Relaxed crystal structures

LiRuB (Fddd), relaxed in r2SCAN:
{"group": "Fddd", "origin": 2, "cell": {"a": 6.469, "b": 8.956, "c": 10.003}, "sites": [["Li", "16c", 0, 0, 0], ["Ru", "16g", 0.125, 0.125, 0.4885], ["B", "16f", 0.125, 0.4451, 0.125]]}

LiOsB (Fddd), relaxed in r2SCAN:
{"group": "Fddd", "origin": 2, "cell": {"a": 6.582, "b": 8.827, "c": 10.113}, "sites": [["Li", "16c", 0, 0, 0], ["Os", "16g", 0.125, 0.125, 0.489], ["B", "16f", 0.125, 0.4397, 0.125]]}

MgReB (Fddd), relaxed in r2SCAN:
{"group": "Fddd", "origin": 2, "cell": {"a": 6.98, "b": 9.005, "c": 10.367}, "sites": [["Mg", "16c", 0, 0, 0], ["Re", "16g", 0.125, 0.125, 0.4889], ["B", "16f", 0.125, 0.4419, 0.125]]}

LiOsB (Pnma), no spin, relaxed in r2SCAN:
{"group": "Pnma", "cell": {"a": 6.599, "b": 2.985, "c": 6.681}, "sites": [["Li", "4c", 0.0171, 0.25, 0.6489], ["Os", "4c", 0.1451, 0.25, 0.0746], ["B", "4c", 0.8028, 0.25, 0.144]]}

Li2ReIrB2 (Fdd2), relaxed in r2SCAN:
{"group": "Fdd2", "cell": {"a": 6.592, "b": 8.856, "c": 10.226}, "sites": [["Li", "16b", 0.1371, 0.1145, 0.125], ["Re", "8a", 0, 0, 0.3769], ["Ir", "8a", 0, 0, 0.6483], ["B", "16b", 0.005, 0.3141, 0.0147]]}

LiOsB (Fdd2), relaxed in r2SCAN:
{"group": "Fdd2", "cell": {"a": 8.771, "b": 10.023, "c": 6.573}, "sites": [["Li", "16b", 0.1589, 0.13, 0.152], ["Os", "16b", 0.0197, 0.3647, -0.0138], ["B", "16b", 0.3094, 0.989, 0.9734]]}

LiIrB (Fddd), no spin, relaxed in r2SCAN:
{"group": "Fddd", "origin": 2, "cell": {"a": 6.131, "b": 9.185, "c": 10.444}, "sites": [["Li", "16c", 0, 0, 0], ["Ir", "16g", 0.125, 0.125, 0.4919], ["B", "16f", 0.125, 0.4487, 0.125]]}

LiRuB (Fdd2), relaxed in r2SCAN:
{"group": "Fdd2", "cell": {"a": 8.886, "b": 9.94, "c": 6.498}, "sites": [["Li", "16b", 0.1471, 0.1265, 0.16], ["Ru", "16b", 0.0151, 0.3636, 0.0056], ["B", "16b", 0.3163, 0.9916, 0.9964]]}
